Relaxed structures: Pna21 BiInO3(100) on Fd-3m Si(100)

2 cells of BiInO3(100) on 6 of Si(100), with [010] along [001]; the film is strained by −2.1% and −3.3% in the plane and +2.7% along its normal. The learned potential PET-MAD placed the film on the substrate, for up to three pairs of terminations. DFT then relaxed up to 6 Å on each side of the interface, with the rest of the substrate held and the rest of the film rigid, and the same atoms of each slab alone.

The interface (28 Bi, 12 H, 28 In, 84 O and 102 Si atoms), relaxed in r2SCAN+rVV10:
254
Lattice="3.8403 3.8403 0 -11.5209 11.5209 0 0 0 60.48" pbc="T T F"
H -1.918 5.5 7.562
H 1.923 5.5 7.562
H -5.758 9.34 7.562
H -1.918 9.34 7.562
H -9.598 13.18 7.562
H -5.758 13.18 7.562
H -1.926 3.691 8.711
H 1.915 3.691 8.711
H -5.766 7.531 8.711
H -1.926 7.531 8.711
H -9.606 11.371 8.711
H -5.766 11.371 8.711
Si -1.92 2.223 8.935
Si 1.92 2.223 8.935
Si -5.761 6.063 8.935
Si -1.92 6.063 8.935
Si -9.601 9.904 8.935
Si -5.761 9.904 8.935
Si -0.001 1.895 10.226
Si -3.842 5.736 10.226
Si -0.001 5.736 10.226
Si -7.682 9.576 10.226
Si -3.842 9.576 10.226
Si -7.682 13.416 10.226
Si 0 3.818 11.583
Si -3.84 7.658 11.583
Si 0 7.658 11.583
Si -7.68 11.498 11.583
Si -3.84 11.498 11.583
Si -7.68 15.339 11.583
Si -1.92 3.842 12.939
Si 1.92 3.842 12.939
Si -5.761 7.683 12.939
Si -1.92 7.683 12.939
Si -9.601 11.523 12.939
Si -5.761 11.523 12.939
Si -1.92 1.92 14.293
Si 1.92 1.92 14.293
Si -5.76 5.76 14.293
Si -1.92 5.76 14.293
Si -9.601 9.601 14.293
Si -5.76 9.601 14.293
Si 0 1.92 15.651
Si -3.84 5.76 15.651
Si 0 5.76 15.651
Si -7.681 9.601 15.651
Si -3.84 9.601 15.651
Si -7.681 13.441 15.651
Si 0 0 17.009
Si -3.84 3.84 17.009
Si 0 3.84 17.009
Si -7.681 7.681 17.009
Si -3.84 7.681 17.009
Si -7.681 11.521 17.009
Si -1.92 3.84 18.367
Si 1.92 3.84 18.367
Si -5.76 7.681 18.367
Si -1.92 7.681 18.367
Si -9.601 11.521 18.367
Si -5.76 11.521 18.367
Si -1.92 1.92 19.724
Si 1.92 1.92 19.724
Si -5.76 5.76 19.724
Si -1.92 5.76 19.724
Si -9.601 9.601 19.724
Si -5.76 9.601 19.724
Si 0 1.92 21.082
Si -3.84 5.76 21.082
Si 0 5.76 21.082
Si -7.681 9.601 21.082
Si -3.84 9.601 21.082
Si -7.681 13.441 21.082
Si 0 0 22.44
Si -3.84 3.84 22.44
Si 0 3.84 22.44
Si -7.681 7.681 22.44
Si -3.84 7.681 22.44
Si -7.681 11.521 22.44
Si -1.92 3.84 23.798
Si 1.92 3.84 23.798
Si -5.76 7.681 23.798
Si -1.92 7.681 23.798
Si -9.601 11.521 23.798
Si -5.76 11.521 23.798
Si -1.92 1.92 25.156
Si 1.92 1.92 25.156
Si -5.76 5.76 25.156
Si -1.92 5.76 25.156
Si -9.601 9.601 25.156
Si -5.76 9.601 25.156
Si 0.006 1.879 26.443
Si -3.841 5.806 26.474
Si -0.002 5.778 26.541
Si -7.686 9.597 26.482
Si -3.831 9.626 26.582
Si -7.675 13.403 26.572
Si 0.03 3.753 27.786
Si -3.871 3.939 27.847
Si 0.023 0.032 27.862
Si -3.79 7.656 27.917
Si -7.681 7.77 27.928
Si -7.667 11.419 27.93
Si -1.899 3.827 29.093
Si 1.925 3.811 29.179
Si -1.878 7.732 29.345
Si -5.717 7.769 29.266
Si -9.615 11.471 29.287
Si -5.756 11.498 29.352
Si 1.245 5.766 30.305
Si -1.215 5.688 30.386
Si -2.536 9.74 30.534
Si -9.061 13.428 30.503
Si -4.955 9.587 30.622
Si -6.466 13.416 30.588
O 1.564 1.971 31.922
O -1.689 5.408 31.919
O -6.019 6.206 32.142
O -5.766 13.385 32.095
Bi -1.146 2.37 32.549
Bi -6.911 8.727 32.977
In 2.366 3.5 33.391
In -3.671 9.195 33.434
O -2.676 7.374 33.539
In -0.872 6.207 33.648
In -6.401 12.125 33.635
Bi -9.881 12 33.814
O -8.155 13.168 33.832
O 1.026 5.483 33.873
Bi -3.935 5.729 33.918
O -4.53 11.159 33.866
O -7.45 10.378 34.336
O -5.367 8.192 34.428
O 0.829 2.338 34.612
O -2.087 4.768 34.557
O -0.517 7.392 35.414
O -2.96 9.615 35.5
O -6.059 12.912 35.543
O 2.872 3.94 35.569
Bi 0.872 4.672 36.092
O -3.779 6.271 36.083
O -9.422 11.936 36.144
Bi -4.968 10.488 36.168
In -2.661 4.302 36.546
In -5.598 7.243 36.499
In -8.357 10.104 36.468
In 0.256 1.481 36.572
O -1.739 2.432 36.844
O -7.48 8.208 36.844
Bi -2.083 7.61 36.898
Bi -7.75 13.34 36.867
O -1.3 5.573 37.553
O -7.009 11.28 37.572
O 0.987 3.094 37.741
O -4.774 8.854 37.741
O -3.814 4.052 38.367
O -9.575 9.812 38.367
O -0.294 0.756 38.565
O -6.055 6.517 38.565
Bi -1.097 2.784 39.212
Bi -6.858 8.544 39.212
O -2.697 7.263 39.296
O -8.458 13.024 39.296
In 2.125 3.372 39.596
In -0.767 6.243 39.579
In -3.636 9.132 39.596
In -6.527 12.003 39.579
O 1.104 5.302 39.875
O -4.656 11.062 39.875
Bi -4.023 5.622 39.962
Bi -9.783 11.383 39.962
O -1.992 4.823 40.608
O -7.753 10.583 40.608
O 0.474 2.576 40.806
O -5.286 8.336 40.806
O -0.486 7.373 41.435
O -6.246 13.133 41.435
O 2.811 3.865 41.629
O -2.95 9.626 41.629
Bi 0.778 4.659 42.278
Bi -4.982 10.42 42.278
O -3.696 6.262 42.361
O -9.457 12.023 42.361
In -2.675 4.333 42.643
In -8.435 10.094 42.643
In 0.194 1.443 42.661
In -5.566 7.203 42.661
O -1.736 2.463 42.943
O -7.496 8.224 42.943
Bi -2.055 7.585 43.027
Bi -7.816 13.345 43.027
O -1.253 5.555 43.674
O -7.013 11.316 43.674
O 0.987 3.094 43.872
O -4.774 8.854 43.872
O -3.814 4.052 44.498
O -9.575 9.812 44.498
O -0.294 0.756 44.695
O -6.055 6.517 44.695
Bi -1.097 2.784 45.342
Bi -6.858 8.544 45.342
O -2.697 7.263 45.426
O -8.458 13.024 45.426
In 2.125 3.372 45.727
In -0.767 6.243 45.709
In -3.636 9.132 45.727
In -6.527 12.003 45.709
O 1.104 5.302 46.006
O -4.656 11.062 46.006
Bi -4.023 5.622 46.093
Bi -9.783 11.383 46.093
O -1.992 4.823 46.738
O -7.753 10.583 46.738
O 0.474 2.576 46.936
O -5.286 8.336 46.936
O -0.486 7.373 47.566
O -6.246 13.133 47.566
O 2.86 3.833 47.737
O -2.9 9.593 47.737
Bi 0.732 4.688 48.354
Bi -5.029 10.449 48.354
O -3.702 6.26 48.493
O -9.463 12.02 48.493
In 0.159 1.444 48.812
In -2.691 4.318 48.812
In -5.602 7.204 48.812
In -8.452 10.078 48.812
O -1.775 2.436 49.112
Bi -2.109 7.642 49.095
O -7.536 8.196 49.112
Bi -7.869 13.402 49.095
O -1.184 5.55 49.674
O -6.945 11.311 49.674
O 1.017 3.107 49.882
O -4.743 8.868 49.882
O -3.831 4.14 50.735
O -9.591 9.9 50.735
O -0.191 0.65 50.868
O -5.952 6.41 50.868
O -2.663 7.24 51.533
O -8.424 13.001 51.533
In -0.657 6.137 51.645
In -6.417 11.898 51.645
Bi -0.986 2.786 51.679
In 2.071 3.393 51.72
Bi -6.746 8.547 51.679
In -3.69 9.154 51.72
O 1.214 5.331 52.211
O -4.547 11.091 52.211
Bi -3.897 5.72 52.333
Bi -9.657 11.48 52.333
O -1.91 4.93 52.751
O -7.671 10.691 52.751
O 0.74 2.321 52.879
O -5.021 8.081 52.879

The strained slab of Pna21 BiInO3(100) alone (28 Bi, 28 In and 84 O atoms), relaxed in r2SCAN+rVV10:
140
Lattice="3.8403 3.8403 0 -11.5209 11.5209 0 0 0 33.6" pbc="T T F"
O -3.492 3.825 6.574
O -9.252 9.585 6.574
O -0.309 0.694 6.71
O -6.07 6.454 6.71
Bi -1.11 2.691 7.14
Bi -6.871 8.451 7.14
O -2.653 7.177 7.246
O -8.413 12.937 7.246
In -0.714 6.323 7.734
In -6.474 12.084 7.734
In 2.3 3.293 7.808
Bi -3.961 5.548 7.763
In -3.461 9.053 7.808
Bi -9.721 11.309 7.763
O 1.205 5.293 7.905
O -4.556 11.053 7.905
O -1.784 4.735 8.597
O -7.545 10.496 8.597
O 0.469 2.617 8.727
O -5.292 8.378 8.727
O -0.418 7.358 9.571
O -6.179 13.119 9.571
O 2.893 3.814 9.768
O -2.868 9.575 9.768
O -3.589 6.319 10.338
O -9.35 12.08 10.338
Bi 0.794 4.734 10.371
Bi -4.966 10.495 10.371
In 0.285 1.472 10.644
In -2.601 4.387 10.635
In -5.476 7.232 10.644
In -8.362 10.147 10.635
O -1.663 2.481 10.956
O -7.423 8.242 10.956
Bi -2.004 7.65 11.091
Bi -7.764 13.411 11.091
O -1.147 5.526 11.715
O -6.907 11.286 11.715
O 1.066 3.116 11.889
O -4.694 8.876 11.889
O -3.735 4.074 12.515
O -9.495 9.834 12.515
O -0.215 0.778 12.713
O -5.975 6.539 12.713
Bi -1.018 2.806 13.36
O -2.618 7.285 13.444
Bi -6.778 8.566 13.36
O -8.378 13.046 13.444
In 2.204 3.394 13.745
In -0.687 6.265 13.727
In -3.556 9.154 13.745
In -6.448 12.025 13.727
O 1.184 5.324 14.023
O -4.577 11.084 14.023
Bi -3.943 5.644 14.11
Bi -9.704 11.405 14.11
O -1.913 4.845 14.756
O -7.673 10.605 14.756
O 0.554 2.598 14.954
O -5.207 8.358 14.954
O -0.406 7.395 15.583
O -6.167 13.155 15.583
O 2.89 3.888 15.777
O -2.87 9.648 15.777
Bi 0.858 4.681 16.426
Bi -4.903 10.442 16.426
O -3.617 6.284 16.509
O -9.377 12.045 16.509
In 0.274 1.465 16.809
In -2.595 4.355 16.791
In -5.487 7.225 16.809
In -8.355 10.116 16.791
O -1.657 2.485 17.091
O -7.417 8.246 17.091
Bi -1.976 7.607 17.175
Bi -7.736 13.367 17.175
O -1.173 5.577 17.822
O -6.934 11.338 17.822
O 1.066 3.116 18.02
O -4.694 8.876 18.02
O -3.735 4.074 18.646
O -9.495 9.834 18.646
O -0.215 0.778 18.843
O -5.975 6.539 18.843
Bi -1.018 2.806 19.49
Bi -6.778 8.566 19.49
O -2.618 7.285 19.574
O -8.378 13.046 19.574
In 2.204 3.394 19.875
In -0.687 6.265 19.857
In -3.556 9.154 19.875
In -6.448 12.025 19.857
O 1.184 5.324 20.154
Bi -3.943 5.644 20.241
O -4.577 11.084 20.154
Bi -9.704 11.405 20.241
O -1.913 4.845 20.886
O -7.673 10.605 20.886
O 0.554 2.598 21.084
O -5.207 8.358 21.084
O -0.406 7.395 21.714
O -6.167 13.155 21.714
O 2.94 3.855 21.885
O -2.821 9.615 21.885
Bi 0.811 4.71 22.502
Bi -4.949 10.471 22.502
O -3.623 6.282 22.64
O -9.383 12.042 22.64
In 0.238 1.466 22.96
In -2.612 4.34 22.96
In -5.522 7.226 22.96
In -8.372 10.1 22.96
Bi -2.029 7.664 23.243
Bi -7.79 13.424 23.243
O -1.695 2.458 23.26
O -7.456 8.218 23.26
O -1.105 5.572 23.822
O -6.865 11.333 23.822
O 1.097 3.13 24.03
O -4.664 8.89 24.03
O -3.751 4.162 24.883
O -9.512 9.922 24.883
O -0.111 0.672 25.016
O -5.872 6.432 25.016
O -2.584 7.263 25.681
O -8.344 13.023 25.681
Bi -0.906 2.808 25.827
In -0.577 6.159 25.793
Bi -6.667 8.569 25.827
In -6.338 11.919 25.793
In 2.15 3.415 25.868
In -3.61 9.176 25.868
O 1.293 5.353 26.359
O -4.467 11.113 26.359
Bi -3.817 5.742 26.481
Bi -9.578 11.502 26.481
O -1.831 4.952 26.899
O -7.591 10.713 26.899
O 0.819 2.343 27.027
O -4.941 8.103 27.027
